Relaxed crystal structures

Ba2ReO3N (Immm), relaxed in r2SCAN:
{"group": "Immm", "cell": {"a": 3.902, "b": 3.978, "c": 13.751}, "sites": [["Ba", "4i", 0, 0, 0.3517], ["Re", "2a", 0, 0, 0], ["O", "2d", 0.5, 0, 0.5], ["O", "4i", 0, 0, 0.1527], ["N", "2b", 0, 0.5, 0.5]]}

Ba2ScReO6 (Fm-3m), relaxed in r2SCAN:
{"group": "Fm-3m", "cell": {"a": 8.163}, "sites": [["Ba", "8c", 0.25, 0.25, 0.25], ["Sc", "4b", 0.5, 0.5, 0.5], ["Re", "4a", 0, 0, 0], ["O", "24e", 0.2413, 0, 0]]}

BaReN2 (P4/mmm), relaxed in r2SCAN:
{"group": "P4/mmm", "cell": {"a": 3.9, "c": 4.437}, "sites": [["Ba", "1d", 0.5, 0.5, 0.5], ["Re", "1a", 0, 0, 0], ["N", "2f", 0, 0.5, 0]]}

BaRe2B6 (Immm), relaxed in r2SCAN:
{"group": "Immm", "cell": {"a": 6.944, "b": 8.835, "c": 3.167}, "sites": [["Ba", "2a", 0, 0, 0], ["Re", "4h", 0, 0.3391, 0.5], ["B", "4f", 0.1364, 0.5, 0], ["B", "8n", 0.235, 0.3044, 0]]}

BaReN2 (I-42d), relaxed in r2SCAN:
{"group": "I-42d", "cell": {"a": 6.234, "c": 6.913}, "sites": [["Ba", "4b", 0, 0, 0.5], ["Re", "4a", 0, 0, 0], ["N", "8d", 0.1144, 0.25, 0.125]]}

BaOsN2 (I-42d), no spin, relaxed in r2SCAN:
{"group": "I-42d", "cell": {"a": 6.178, "c": 6.842}, "sites": [["Ba", "4b", 0, 0, 0.5], ["Os", "4a", 0, 0, 0], ["N", "8d", 0.1272, 0.25, 0.125]]}

BaReO2N (P4/mmm), no spin, relaxed in r2SCAN:
{"group": "P4/mmm", "cell": {"a": 4.062, "c": 3.906}, "sites": [["Ba", "1a", 0, 0, 0], ["Re", "1d", 0.5, 0.5, 0.5], ["O", "2e", 0, 0.5, 0.5], ["N", "1c", 0.5, 0.5, 0]]}

BaCaRe2N4 (P4/mmm), relaxed in r2SCAN:
{"group": "P4/mmm", "cell": {"a": 5.563, "c": 3.732}, "sites": [["Ba", "1a", 0, 0, 0], ["Ca", "1c", 0.5, 0.5, 0], ["Re", "2e", 0, 0.5, 0.5], ["N", "4k", 0.2561, 0.2561, 0.5]]}

Ba2CaReO6 (Fm-3m), relaxed in r2SCAN:
{"group": "Fm-3m", "cell": {"a": 8.373}, "sites": [["Ba", "8c", 0.25, 0.25, 0.25], ["Ca", "4b", 0.5, 0.5, 0.5], ["Re", "4a", 0, 0, 0], ["O", "24e", 0.2288, 0, 0]]}
